Relaxed structures from a DFT study of one He atom in amorphous HfAl2O5

They can include metastable forms, forms that only their symmetry keeps from distorting, and reference structures, such as a clean host or a free molecule. Many lattices were held, and may come from another functional. Learned potentials proposed many of the starting structures, and made any amorphous part.

A cell of the film with one added He (28 Al, 1 He, 14 Hf and 70 O atoms), relaxed in r2SCAN+rVV10:
113
Lattice="10.7325 -0.2375 -0.228 -0.2311 10.6139 0.0199 -0.227 0.023 10.953" pbc="T T T"
O 9.33 3.963 -0.131
O 9.448 0.05 -0.004
Hf 3.794 6.581 0.059
Al 9.051 7.234 0.063
Hf 8.848 2.053 0.391
O 10.494 8.459 0.393
O 5.617 9.815 0.429
Al 5.502 3.405 0.509
O 4.459 4.789 0.454
Al 6.23 8.199 0.734
Hf 0.428 5.359 0.761
O 1.966 6.535 0.763
Al 4.657 0.287 1.089
O 0.272 2.482 1.154
O 7.167 3.332 1.201
O 7.916 8.196 1.216
O 2.829 10.031 1.193
O 4.74 2.032 1.345
O 9.526 6.051 1.446
Al 8.098 4.892 1.512
O 4.968 7.328 1.585
Hf 9.483 9.7 1.724
O 8.569 0.992 2.131
O 0.755 0.1 2.372
Al 1.062 1.813 2.566
O 1.09 4.63 2.637
O 7.018 5.932 2.559
O 8.982 3.753 2.755
O 4.89 0.156 2.976
Al 7.939 2.318 3.147
O 2.703 1.581 3.157
Al 4.503 2.099 3.24
Al 5.318 6.585 3.238
Hf 2.413 10.065 3.151
Al 7.894 7.362 3.301
O 4.209 3.939 3.41
O 9.163 8.628 3.415
Al 2.673 4.851 3.523
Al 10.551 3.846 3.6
O 3.465 6.413 3.581
O 6.293 8.176 3.642
O 6.298 2.496 3.74
O 1.329 8.549 3.767
O 0.13 2.352 3.927
Al 5.295 9.527 4.132
O 3.697 8.913 4.401
O 8.424 1.53 4.721
O 8.696 6.616 4.742
Al 5.418 4.01 4.848
Al 2.601 7.514 4.763
Al 10.114 1.126 4.933
O 5.682 5.82 4.902
O 1.072 6.521 4.946
O 1.897 4.107 4.964
Hf -0.266 8.208 5.141
O 4.514 2.193 5.208
O 0.081 10.494 5.151
He 3.019 0.195 5.324
O 10.019 4.206 5.25
O 5.902 10.248 5.653
O 7.021 3.766 5.822
Hf 6.67 1.674 5.869
Al 0.734 5.29 6.141
Hf 8.465 5.204 6.17
Hf 2.894 3.036 6.335
O 3.414 6.962 6.376
O 4.427 4.353 6.491
O 1.415 8.702 6.488
O 10.54 1.531 6.601
Al 5.03 6.195 6.594
O 9.546 8.811 6.584
O 10.376 6.23 6.786
O 6.149 7.593 7.139
Al 5.719 9.265 7.125
O 2.338 1.32 7.162
Hf 0.523 10.463 7.196
O 8.082 1.129 7.407
O 1.501 4.358 7.391
O 5.621 2.139 7.562
Al 9.403 2.276 7.707
O 8.937 3.929 7.91
O 4.17 9.176 7.89
O 8.149 6.207 7.978
Hf 2.587 7.982 8.025
Al 5.088 3.788 8.233
O 5.644 5.466 8.219
Hf 9.795 7.603 8.2
O 3.341 3.144 8.584
O 1.987 10.068 8.628
O 6.245 10.118 8.625
O 10.236 9.804 8.749
Al 2.914 1.162 8.87
Al 2.238 4.535 8.944
Al 6.663 6.84 8.886
Al 5.918 1.433 9.149
O 2.983 6.105 9.053
Hf 8.287 10.418 9.133
O 0.902 7.923 9.196
O 9.87 1.83 9.337
Al 8.653 4.984 9.37
O 8.168 8.29 9.424
Al 4.704 9.425 9.646
O 4.402 0.637 9.723
O 5.651 3.127 9.785
O 9.926 6.176 9.884
O 5.512 7.726 10.004
O 7.366 1.299 10.06
O 1.755 1.18 10.241
O 1.149 4.101 10.249
O 3.133 8.557 10.167
O 7.457 5.947 10.443
Al 0.606 2.431 10.457
Hf 1.222 9.518 10.485

A cell of the film with one added He (28 Al, 1 He, 14 Hf and 70 O atoms), relaxed in r2SCAN+rVV10:
113
Lattice="10.7325 -0.2375 -0.228 -0.2311 10.6139 0.0199 -0.227 0.023 10.953" pbc="T T T"
O 9.349 3.983 -0.149
O 9.452 0.081 0.003
Hf 3.805 6.598 0.064
Al 9.052 7.261 0.067
Hf 8.85 2.087 0.392
O 10.497 8.49 0.402
O 5.612 9.84 0.442
Al 5.526 3.424 0.514
O 4.515 4.828 0.461
Al 6.225 8.224 0.745
Hf 0.421 5.37 0.761
O 1.981 6.521 0.769
Al 4.66 0.302 1.13
O 0.278 2.52 1.15
He 2.726 3.296 1.195
O 7.187 3.374 1.198
O 7.912 8.226 1.226
O 2.818 10.073 1.219
O 4.776 2.049 1.368
O 9.524 6.075 1.444
Al 8.091 4.937 1.546
O 4.962 7.359 1.601
Hf 9.476 9.729 1.73
O 8.571 1.029 2.134
O 0.74 0.146 2.377
Al 1.058 1.857 2.574
O 7.01 5.982 2.579
O 1.081 4.684 2.655
O 8.979 3.796 2.774
O 4.881 0.178 2.998
O 2.693 1.613 3.198
Al 7.951 2.349 3.161
Hf 2.375 10.108 3.185
Al 4.503 2.131 3.259
Al 5.304 6.615 3.258
Al 7.861 7.416 3.337
O 4.19 3.988 3.432
O 9.134 8.679 3.437
Al 10.552 3.888 3.612
Al 2.658 4.933 3.559
O 3.465 6.497 3.631
O 6.306 2.546 3.742
O 6.244 8.213 3.684
O 1.306 8.561 3.749
O 0.121 2.392 3.928
Al 5.25 9.572 4.185
O 3.623 9.055 4.532
O 8.436 1.554 4.728
O 8.691 6.65 4.75
Al 2.577 7.588 4.832
Al 10.13 1.15 4.934
Al 5.426 4.036 4.853
O 5.69 5.843 4.917
O 1.885 4.133 4.97
O 1.074 6.538 4.951
Hf -0.273 8.22 5.132
O 0.122 10.527 5.132
O 4.531 2.207 5.205
O 10.014 4.233 5.263
O 5.919 10.275 5.682
O 7.026 3.791 5.835
Hf 6.681 1.698 5.878
Hf 8.463 5.231 6.18
Al 0.733 5.31 6.15
Hf 2.898 3.036 6.313
O 3.422 6.976 6.402
O 4.425 4.363 6.492
O 1.442 8.698 6.464
Al 5.034 6.211 6.605
O 9.574 8.839 6.574
O -0.163 1.785 6.832
O 10.378 6.256 6.792
O 2.403 1.279 7.095
Al 5.727 9.286 7.146
O 6.154 7.612 7.152
Hf 0.553 10.47 7.175
O 8.098 1.153 7.403
O 1.5 4.363 7.386
O 5.634 2.158 7.566
Al 9.419 2.301 7.7
O 8.95 3.955 7.909
O 4.18 9.183 7.912
O 8.152 6.233 7.985
Hf 2.596 7.995 8.042
Al 5.085 3.799 8.23
O 5.645 5.478 8.224
Hf 9.798 7.635 8.206
O 3.33 3.141 8.566
O 1.991 10.082 8.626
O 6.255 10.146 8.639
O 10.245 9.829 8.739
Al 2.925 1.174 8.842
Al 2.236 4.548 8.934
Al 6.662 6.857 8.896
Hf 8.532 -0.161 9.116
O 2.987 6.115 9.059
Al 5.918 1.447 9.154
O 0.905 7.949 9.2
O 9.868 1.842 9.331
Al 8.662 5.012 9.371
O 8.176 8.322 9.429
O 4.402 0.655 9.713
Al 4.703 9.451 9.662
O 5.634 3.139 9.787
O 9.93 6.209 9.888
O 5.512 7.748 10.015
O 7.371 1.334 10.061
O 1.756 1.207 10.214
O 1.133 4.124 10.225
O 3.129 8.581 10.187
Al 0.601 2.453 10.444
O 7.461 5.975 10.444
Hf 1.224 9.553 10.489

A cell of the film with one added He (28 Al, 1 He, 14 Hf and 70 O atoms), relaxed in r2SCAN+rVV10:
113
Lattice="10.7325 -0.2375 -0.228 -0.2311 10.6139 0.0199 -0.227 0.023 10.953" pbc="T T T"
O 9.341 3.933 -0.164
O 9.482 0.044 0.001
Hf 3.814 6.527 0.022
Al 9.064 7.212 0.07
Hf 8.849 2.041 0.384
O 4.467 4.737 0.401
O 10.51 8.448 0.408
Al 5.523 3.374 0.485
O 5.588 9.776 0.451
Hf 0.42 5.286 0.749
O 1.987 6.413 0.71
Al 6.227 8.164 0.739
Al 4.641 0.285 1.082
O 0.296 2.506 1.139
O 7.18 3.336 1.188
O 7.915 8.182 1.216
O 2.775 10.135 1.174
O 4.75 2.027 1.349
O 9.532 6.02 1.437
Al 8.094 4.891 1.549
O 4.992 7.239 1.572
Hf 9.48 9.685 1.729
O 8.575 0.986 2.127
He 2.84 8.028 2.097
O 0.727 0.13 2.393
Al 1.061 1.841 2.568
O 1.094 4.63 2.648
O 7.026 5.93 2.594
O 8.985 3.747 2.764
O 4.864 0.14 2.969
O 2.691 1.594 3.197
Al 4.504 2.099 3.236
Al 7.957 2.301 3.157
Hf 2.367 10.091 3.163
Al 5.309 6.554 3.256
Al 7.854 7.376 3.344
O 4.208 3.958 3.417
O 9.12 8.643 3.438
Al 2.669 4.887 3.55
Al 10.556 3.854 3.61
O 6.31 2.492 3.728
O 3.471 6.449 3.653
O 6.227 8.169 3.663
O 1.287 8.555 3.773
O 0.122 2.358 3.93
Al 5.239 9.536 4.162
O 3.611 9.024 4.509
O 8.435 1.51 4.726
Al 5.429 3.992 4.85
O 8.685 6.618 4.759
Al 2.568 7.559 4.837
Al 10.13 1.119 4.937
O 5.703 5.798 4.92
O 1.065 6.506 4.946
O 1.889 4.099 4.96
Hf -0.282 8.192 5.135
O 0.105 10.491 5.143
O 4.532 2.173 5.188
O 10.012 4.198 5.257
O 5.91 10.228 5.666
O 7.025 3.739 5.83
Hf 6.675 1.649 5.864
Al 0.733 5.274 6.147
Hf 8.458 5.189 6.177
Hf 2.898 2.996 6.3
O 3.424 6.947 6.394
O 4.426 4.322 6.483
O 1.436 8.658 6.465
Al 5.032 6.17 6.6
O 9.569 8.802 6.583
O -0.168 1.752 6.837
O 10.377 6.211 6.794
O 2.405 1.237 7.078
O 6.152 7.57 7.147
Al 5.724 9.244 7.138
Hf 0.552 10.435 7.174
O 8.086 1.113 7.41
O 1.504 4.318 7.376
O 5.618 2.095 7.551
Al 9.407 2.261 7.7
O 8.94 3.914 7.903
O 4.181 9.142 7.913
O 8.15 6.194 7.98
Hf 2.592 7.959 8.037
Al 5.094 3.749 8.214
O 5.649 5.432 8.215
Hf 9.802 7.588 8.205
O 3.342 3.095 8.553
O 2.004 10.04 8.611
O 6.255 10.101 8.633
O 10.253 9.795 8.741
Al 2.937 1.136 8.824
Al 2.247 4.498 8.922
Al 6.662 6.814 8.887
O 2.992 6.072 9.023
Al 5.931 1.389 9.137
Hf 8.304 10.404 9.139
O 0.905 7.912 9.196
O 9.85 1.806 9.333
Al 8.655 4.972 9.365
O 8.185 8.282 9.431
O 4.406 0.614 9.723
Al 4.698 9.401 9.664
O 5.668 3.089 9.763
O 9.931 6.16 9.884
O 5.51 7.703 10.001
O 7.356 1.252 10.09
O 1.746 1.172 10.168
O 1.143 4.069 10.206
O 3.122 8.537 10.198
Al 0.6 2.411 10.428
O 7.458 5.936 10.438
Hf 1.217 9.536 10.47

A cell of the film with one added He (28 Al, 1 He, 14 Hf and 70 O atoms), relaxed in r2SCAN+rVV10:
113
Lattice="10.4811 0.2632 -0.0373 0.2635 10.5905 -0.1359 -0.0382 -0.1349 10.8374" pbc="T T T"
O 6.559 5.876 0.042
Hf 4.699 6.861 0.006
Hf 4.425 10.185 0.061
O 3.793 1.791 0.314
O 7.985 1.814 0.415
O 8.659 7.126 0.401
O 5.813 8.592 0.396
O 8.757 10.024 0.686
O 5.514 3.453 0.78
O 2.542 3.883 0.85
O 3.296 8.446 0.771
Al 9.634 8.484 0.913
Al 1.742 5.485 1.148
He 1.305 10.11 1.199
O 5.843 0.271 1.365
Hf 1.936 1.979 1.369
O 10.192 2.344 1.478
O 0.149 5.088 1.481
Al 7.572 6.283 1.469
O 7.96 4.548 1.704
Al 9.691 4.034 1.826
O 4.464 6.329 1.981
O 3.24 0.487 2.076
Al 6.302 9.159 2.064
Hf 5.106 1.911 2.223
Hf 8.462 0.845 2.302
Al 3.346 7.832 2.447
O 7.139 7.597 2.538
O 2.083 6.5 2.614
O 9.822 8.377 2.746
O 7.022 2.28 3.009
O 4.758 8.895 2.996
O 7.572 10.028 3.12
O 10.171 0.317 3.255
O 3.979 3.447 3.28
Al 4.664 5.143 3.269
O 1.63 2.02 3.41
O 2.294 8.995 3.358
O 9.382 3.671 3.51
Al 3.719 10.272 3.51
Al 7.615 3.873 3.607
O 6.332 5.11 3.792
Al 8.257 8.238 3.76
Al 0.585 8.863 3.838
O 4.963 0.773 4.012
Al 1.813 5.997 4.284
Al 2.541 3.173 4.387
O 1.217 4.369 4.436
Al 0.809 0.791 4.533
O 3.593 5.643 4.635
O 8.57 6.682 4.643
O 2.596 0.431 5.054
Al 10.044 3.88 5.131
O 0.822 7.209 5.131
O 7.832 9.134 5.259
Hf 6.416 0.296 5.38
O 8.023 4.148 5.426
O 0.484 9.806 5.375
Al 7.037 5.797 5.542
O 0.079 1.956 5.621
O 7.948 1.498 5.733
O 5.93 7.192 5.899
Al 9.698 6.685 6.048
O 3.09 3.32 6.113
Al 4.095 4.805 6.162
O 5.787 4.563 6.365
O 5.285 9.718 6.414
Al 3.596 10.359 6.353
O 10.286 5.061 6.481
O 2.905 8.756 6.541
Al 1.107 8.608 6.737
O 5.581 1.69 6.755
O 9.861 8.193 7.04
Hf 9.563 1.03 7.118
Hf 7.056 3.118 7.058
O 8.081 6.467 7.057
Hf 7.582 8.496 7.126
Hf 4.576 7.743 7.243
O 3.539 5.993 7.265
O 7.91 10.474 7.528
O 8.995 2.903 7.614
O 3.125 0.859 7.835
Al 2.542 2.82 7.782
O 0.831 10.068 7.793
O 0.93 2.085 8.107
Al 4.964 1.384 8.422
Hf 10.276 4.28 8.417
O 1.458 7.456 8.386
O 1.804 4.369 8.512
O 6.218 7.623 8.499
O 7.306 4.558 8.736
O 3.986 2.822 8.846
Al 1.591 0.507 8.935
Al 2.707 5.883 8.875
Al 10.23 7.896 8.891
O 9.77 6.155 9.022
O 6.609 2.106 9.074
O 8.489 8.54 9.111
O 3.779 7.587 9.211
O 9.244 0.869 9.257
Hf 7.736 6.484 9.305
O 5.612 10.535 9.304
Hf 7.768 10.639 9.667
O 4.166 5.064 9.837
O 2.706 9.865 9.761
Al 2.139 8.149 10.087
O 9.348 3.62 10.215
O 1.043 1.298 10.474
Al 3.961 3.426 10.545
Hf 7.171 3.518 10.496
Al 9.76 1.923 10.57
O 2.177 6.308 10.608
O 0.37 8.249 10.556

A cell of the film with one added He (28 Al, 1 He, 14 Hf and 70 O atoms), relaxed in r2SCAN+rVV10:
113
Lattice="10.4811 0.2632 -0.0373 0.2635 10.5905 -0.1359 -0.0382 -0.1349 10.8374" pbc="T T T"
Hf 4.715 6.904 -0.011
O 6.577 5.914 0.061
Hf 4.373 10.245 0.082
O 3.82 1.821 0.278
O 7.927 1.771 0.373
O 5.798 8.627 0.383
O 8.782 7.036 0.479
O 8.684 9.985 0.691
O 5.609 3.447 0.756
O 2.932 3.987 0.848
O 3.268 8.461 0.759
Al 9.628 8.502 0.931
Al 1.909 5.403 1.143
O 5.817 0.284 1.387
Hf 1.92 2.24 1.353
O 10.054 2.129 1.507
O 0.704 4.212 1.465
Al 7.577 6.28 1.491
O 8.049 4.565 1.694
Al 9.68 3.847 1.827
O 4.401 6.346 1.968
O 3.185 0.579 2.061
Al 6.27 9.172 2.06
Hf 5.076 1.937 2.199
Hf 8.431 0.828 2.282
Al 3.289 7.843 2.428
O 7.114 7.604 2.531
O 1.983 6.479 2.591
O 9.783 8.395 2.765
He 9.998 6.049 2.852
O 7.021 2.286 2.997
O 4.707 8.921 2.965
O 7.525 10.017 3.146
O 10.145 0.289 3.27
O 3.969 3.462 3.309
Al 4.656 5.157 3.255
O 2.251 8.998 3.343
O 1.592 2.06 3.403
O 9.382 3.646 3.529
Al 3.677 10.313 3.468
Al 7.614 3.862 3.624
O 6.336 5.115 3.753
Al 8.213 8.262 3.773
Al 0.54 8.914 3.831
O 4.935 0.792 3.994
Al 1.808 6.015 4.304
Al 2.521 3.179 4.4
Al 0.786 0.817 4.51
O 1.207 4.392 4.481
O 3.591 5.682 4.618
O 8.536 6.71 4.675
O 2.565 0.444 5.036
Al 10.045 3.882 5.15
O 0.8 7.205 5.158
O 7.816 9.15 5.282
Hf 6.386 0.298 5.355
O 8.021 4.161 5.427
O 0.455 9.816 5.393
O 0.071 1.957 5.634
Al 7.036 5.809 5.559
O 7.929 1.496 5.739
O 5.93 7.207 5.914
O 3.09 3.343 6.112
Al 9.695 6.696 6.065
Al 4.093 4.83 6.151
Al 3.565 10.374 6.34
O 5.786 4.574 6.355
O 5.258 9.735 6.407
O 10.264 5.062 6.506
O 2.889 8.766 6.534
O 5.569 1.695 6.727
Al 1.094 8.62 6.745
Hf 7.053 3.105 7.045
Hf 9.555 1.01 7.114
O 8.077 6.466 7.082
O 9.843 8.207 7.065
Hf 7.573 8.49 7.136
O 3.517 6.024 7.24
Hf 4.564 7.768 7.248
O 8.992 2.883 7.629
O 7.898 10.46 7.55
O 3.122 0.88 7.83
Al 2.553 2.844 7.779
O 0.85 10.097 7.787
O 0.938 2.111 8.115
Al 4.961 1.378 8.393
Hf 10.278 4.267 8.428
O 1.443 7.479 8.396
O 1.81 4.382 8.519
O 6.206 7.615 8.516
O 7.349 4.559 8.733
O 4.032 2.856 8.79
Al 1.587 0.547 8.947
Al 2.715 5.9 8.869
Al 10.223 7.898 8.913
O 6.613 2.116 9.032
O 9.781 6.148 9.046
O 8.477 8.514 9.148
O 3.752 7.61 9.209
O 9.255 0.819 9.264
Hf 7.743 6.477 9.314
O 5.593 10.554 9.313
Hf 7.735 10.619 9.667
O 4.238 5.124 9.762
O 2.678 9.894 9.765
Al 2.123 8.173 10.092
O 9.374 3.575 10.26
O 1.072 1.392 10.5
Al 4.114 3.457 10.47
Hf 7.228 3.491 10.468
Al 9.76 1.853 10.575
O 2.14 6.293 10.6
O 0.363 8.291 10.578

A cell of the film with one added He (28 Al, 1 He, 14 Hf and 70 O atoms), relaxed in r2SCAN+rVV10:
113
Lattice="10.4811 0.2632 -0.0373 0.2635 10.5905 -0.1359 -0.0382 -0.1349 10.8374" pbc="T T T"
O 6.571 5.877 0.04
Hf 4.711 6.858 -0.004
Hf 4.421 10.177 0.064
O 3.789 1.79 0.325
O 7.992 1.812 0.417
O 8.665 7.146 0.398
O 5.821 8.59 0.393
O 8.754 10.03 0.683
O 5.509 3.457 0.775
O 2.496 3.87 0.81
O 3.301 8.439 0.764
Al 9.645 8.5 0.916
Al 1.728 5.482 1.14
O 5.84 0.268 1.36
Hf 1.924 1.96 1.381
O 10.191 2.37 1.484
O 0.13 5.124 1.502
Al 7.584 6.296 1.465
O 7.961 4.562 1.716
Al 9.695 4.052 1.841
O 4.477 6.328 1.968
O 3.214 0.459 2.066
Al 6.313 9.161 2.061
Hf 5.105 1.907 2.206
Hf 8.478 0.852 2.297
Al 3.356 7.82 2.437
O 7.145 7.599 2.541
O 2.101 6.48 2.612
O 9.823 8.373 2.747
O 7.032 2.286 2.975
O 4.767 8.886 2.986
O 7.589 10.035 3.114
O 10.232 0.307 3.197
O 3.941 3.454 3.221
Al 4.656 5.14 3.254
O 1.632 2.029 3.419
O 2.308 8.97 3.355
O 9.38 3.673 3.522
Al 3.723 10.256 3.503
Al 7.613 3.879 3.603
O 6.313 5.1 3.809
Al 8.263 8.235 3.763
Al 0.594 8.877 3.808
O 4.967 0.756 3.995
Al 1.814 5.999 4.286
Al 2.539 3.195 4.378
O 1.208 4.375 4.443
Al 0.819 0.791 4.529
O 3.595 5.623 4.634
O 8.567 6.681 4.651
He 5.581 2.903 4.829
O 2.598 0.415 5.043
Al 10.042 3.876 5.142
O 0.827 7.204 5.142
O 7.824 9.134 5.257
Hf 6.414 0.289 5.387
O 8.003 4.144 5.431
O 0.473 9.806 5.351
O 0.087 1.95 5.629
Al 7.032 5.797 5.559
O 7.947 1.495 5.723
O 5.934 7.204 5.904
O 3.104 3.32 6.107
Al 9.702 6.685 6.05
Al 4.099 4.816 6.178
O 5.791 4.606 6.446
O 5.279 9.719 6.417
Al 3.592 10.359 6.351
O 10.276 5.058 6.486
O 2.902 8.756 6.538
Al 1.103 8.606 6.72
O 5.595 1.678 6.784
O 9.858 8.198 7.037
Hf 9.55 1.025 7.117
Hf 7.056 3.127 7.084
O 8.084 6.468 7.066
Hf 7.581 8.492 7.124
Hf 4.574 7.75 7.247
O 3.518 6.012 7.255
O 7.906 10.473 7.523
O 8.999 2.904 7.609
O 3.116 0.866 7.826
Al 2.541 2.817 7.782
O 0.827 10.072 7.776
O 0.933 2.09 8.158
Al 4.96 1.383 8.435
Hf 10.275 4.284 8.426
O 1.457 7.47 8.388
O 1.804 4.376 8.497
O 6.221 7.624 8.504
O 7.34 4.557 8.752
Al 1.586 0.495 8.938
O 3.978 2.818 8.854
Al 2.699 5.891 8.872
Al 10.234 7.913 8.894
O 9.783 6.167 9.029
O 6.607 2.117 9.09
O 8.493 8.55 9.111
O 9.233 0.876 9.249
O 3.78 7.575 9.209
Hf 7.747 6.492 9.307
O 5.613 10.536 9.309
O 2.734 9.85 9.73
Hf 7.764 10.639 9.667
O 4.159 5.063 9.836
Al 2.142 8.152 10.089
O 9.364 3.616 10.222
O 1.022 1.199 10.518
Al 3.947 3.426 10.548
Hf 7.178 3.522 10.509
Al 9.76 1.913 10.576
O 2.159 6.309 10.601
O 0.38 8.286 10.565

A cell of the film with one added He (28 Al, 1 He, 14 Hf and 70 O atoms), relaxed in r2SCAN+rVV10:
113
Lattice="10.4811 0.2632 -0.0373 0.2635 10.5905 -0.1359 -0.0382 -0.1349 10.8374" pbc="T T T"
O 6.574 5.863 0.029
Hf 4.717 6.852 -0.001
Hf 4.429 10.173 0.063
O 3.788 1.784 0.317
O 7.994 1.81 0.399
O 8.671 7.125 0.379
O 5.828 8.59 0.388
O 8.758 10.032 0.656
O 5.517 3.443 0.766
O 3.314 8.431 0.764
O 2.515 3.866 0.853
Al 9.638 8.493 0.877
Al 1.739 5.485 1.174
O 5.858 0.266 1.369
Hf 1.928 1.951 1.374
Al 7.594 6.276 1.449
O 10.2 2.379 1.462
O 0.134 5.13 1.507
O 7.968 4.545 1.702
Al 9.702 4.053 1.832
O 4.484 6.316 1.978
O 3.24 0.466 2.068
Al 6.336 9.16 2.05
Hf 5.114 1.912 2.207
Hf 8.47 0.868 2.264
Al 3.382 7.812 2.439
O 7.155 7.583 2.516
O 2.109 6.488 2.652
O 9.854 8.388 2.697
O 7.034 2.282 2.983
O 4.796 8.882 2.988
O 10.27 0.371 3.148
O 7.658 10.014 3.088
O 4.007 3.442 3.274
Al 4.682 5.139 3.277
O 2.34 8.998 3.306
O 1.667 2.037 3.416
O 9.39 3.656 3.51
Al 3.763 10.261 3.5
Al 7.625 3.866 3.609
Al 0.618 9.044 3.618
Al 8.245 8.22 3.749
O 6.347 5.106 3.801
O 4.997 0.763 3.989
Al 1.832 5.992 4.333
Al 2.57 3.199 4.387
O 1.22 4.362 4.44
Al 0.879 0.818 4.543
O 3.61 5.606 4.649
O 8.585 6.683 4.659
He 9.582 8.754 4.928
O 2.66 0.435 5.042
Al 10.061 3.868 5.127
O 7.567 9.061 5.219
O 0.89 7.09 5.327
O 0.606 9.812 5.268
Hf 6.389 0.3 5.405
O 8.027 4.13 5.424
Al 7.041 5.779 5.545
O 0.102 1.948 5.628
O 7.967 1.467 5.716
O 5.887 7.133 5.923
O 3.093 3.307 6.123
Al 9.723 6.656 6.082
Al 4.106 4.787 6.185
O 5.796 4.536 6.375
Al 3.591 10.343 6.365
O 10.267 5.016 6.496
O 2.917 8.734 6.517
O 5.274 9.714 6.473
Al 1.123 8.555 6.659
O 5.578 1.69 6.761
O 9.824 8.225 7.022
Hf 9.567 1.029 7.116
Hf 7.065 3.107 7.063
O 8.075 6.461 7.058
Hf 7.534 8.478 7.116
O 3.53 5.966 7.284
Hf 4.555 7.722 7.255
O 7.909 10.455 7.499
O 9 2.887 7.617
O 0.845 10.049 7.728
O 3.115 0.859 7.833
Al 2.538 2.801 7.791
O 0.925 2.068 8.149
Al 4.961 1.378 8.426
Hf 10.275 4.276 8.426
O 1.456 7.449 8.381
O 1.799 4.351 8.524
O 6.213 7.613 8.511
O 7.325 4.551 8.729
Al 1.582 0.467 8.927
O 3.986 2.815 8.852
Al 2.688 5.872 8.887
Al 10.23 7.929 8.864
O 9.783 6.172 8.999
O 6.615 2.104 9.065
O 8.482 8.547 9.112
O 9.248 0.858 9.239
O 3.773 7.555 9.217
Hf 7.75 6.483 9.295
O 5.62 10.538 9.312
Hf 7.772 10.622 9.645
O 2.738 9.836 9.729
O 4.15 5.053 9.857
Al 2.142 8.138 10.086
O 9.356 3.613 10.212
O 1.029 1.19 10.506
Hf 7.176 3.514 10.487
O 0.379 8.293 10.539
Al 9.768 1.91 10.558
Al 3.948 3.417 10.551
O 2.151 6.303 10.621

A cell of the film with one added He (28 Al, 1 He, 14 Hf and 70 O atoms), relaxed in r2SCAN+rVV10:
113
Lattice="10.4811 0.2632 -0.0373 0.2635 10.5905 -0.1359 -0.0382 -0.1349 10.8374" pbc="T T T"
O 6.56 5.896 0.05
Hf 4.696 6.874 0.011
Hf 4.418 10.2 0.073
O 3.8 1.795 0.332
O 7.963 1.81 0.416
O 8.672 7.141 0.43
O 5.815 8.605 0.404
O 8.747 10.037 0.688
O 5.526 3.464 0.791
O 3.297 8.464 0.783
O 2.6 3.884 0.868
Al 9.637 8.511 0.929
Al 1.783 5.474 1.143
O 0.201 4.98 1.312
O 5.826 0.281 1.386
Hf 1.932 1.99 1.382
O 10.152 2.327 1.497
Al 7.561 6.306 1.479
O 7.969 4.575 1.712
Al 9.687 4.028 1.807
O 4.459 6.338 1.989
O 3.196 0.481 2.077
Al 6.298 9.174 2.072
Hf 5.114 1.932 2.232
Hf 8.473 0.858 2.294
Al 3.341 7.833 2.453
O 2.069 6.486 2.624
O 7.135 7.614 2.556
O 9.804 8.409 2.763
O 7.04 2.301 3.014
O 4.755 8.903 3.003
O 7.575 10.048 3.122
O 10.224 0.32 3.213
O 4 3.463 3.308
Al 4.677 5.16 3.284
He 10.198 6.157 3.294
O 1.631 2.058 3.418
O 2.296 8.983 3.372
O 9.407 3.74 3.515
Al 3.712 10.276 3.509
Al 7.631 3.898 3.617
O 6.345 5.134 3.802
Al 8.237 8.282 3.782
Al 0.581 8.904 3.822
O 4.95 0.79 4.011
Al 1.836 6.019 4.319
Al 2.561 3.185 4.408
Al 0.811 0.815 4.529
O 1.248 4.386 4.478
O 3.614 5.673 4.65
O 8.53 6.749 4.709
O 2.586 0.444 5.048
Al 10.064 3.899 5.147
O 0.831 7.221 5.169
O 7.816 9.187 5.274
Hf 6.398 0.327 5.394
O 8.032 4.17 5.433
O 0.464 9.827 5.367
O 0.082 1.969 5.628
Al 7.041 5.822 5.562
O 7.944 1.519 5.746
O 5.945 7.226 5.926
O 3.107 3.336 6.135
Al 9.7 6.7 6.08
Al 4.103 4.827 6.179
O 5.796 4.591 6.379
O 5.264 9.75 6.417
Al 3.576 10.378 6.357
O 10.288 5.077 6.5
O 2.897 8.771 6.545
Al 1.1 8.62 6.727
O 5.577 1.722 6.759
Hf 9.552 1.041 7.124
Hf 7.063 3.141 7.067
O 8.086 6.471 7.1
O 9.858 8.214 7.059
Hf 7.593 8.501 7.126
O 3.542 6.023 7.272
Hf 4.578 7.778 7.259
O 7.894 10.483 7.538
O 9.003 2.92 7.616
O 3.116 0.882 7.835
Al 2.544 2.839 7.801
O 0.834 10.088 7.784
O 0.933 2.108 8.15
Al 4.963 1.399 8.424
Hf 10.276 4.296 8.442
O 1.461 7.474 8.409
O 1.806 4.392 8.522
O 6.227 7.658 8.511
O 7.315 4.577 8.746
Al 1.586 0.518 8.945
O 3.986 2.831 8.863
Al 2.712 5.905 8.88
Al 10.237 7.916 8.915
O 9.779 6.173 9.049
O 6.608 2.127 9.07
O 8.498 8.558 9.13
O 3.788 7.608 9.218
O 9.235 0.87 9.255
Hf 7.74 6.506 9.319
O 5.608 10.556 9.314
Hf 7.756 10.641 9.667
O 4.182 5.076 9.836
O 2.717 9.876 9.754
Al 2.145 8.171 10.105
O 9.329 3.596 10.212
O 1.025 1.259 10.513
Hf 7.175 3.529 10.495
Al 9.746 1.905 10.58
Al 3.981 3.436 10.556
O 2.21 6.328 10.622
O 0.383 8.283 10.587
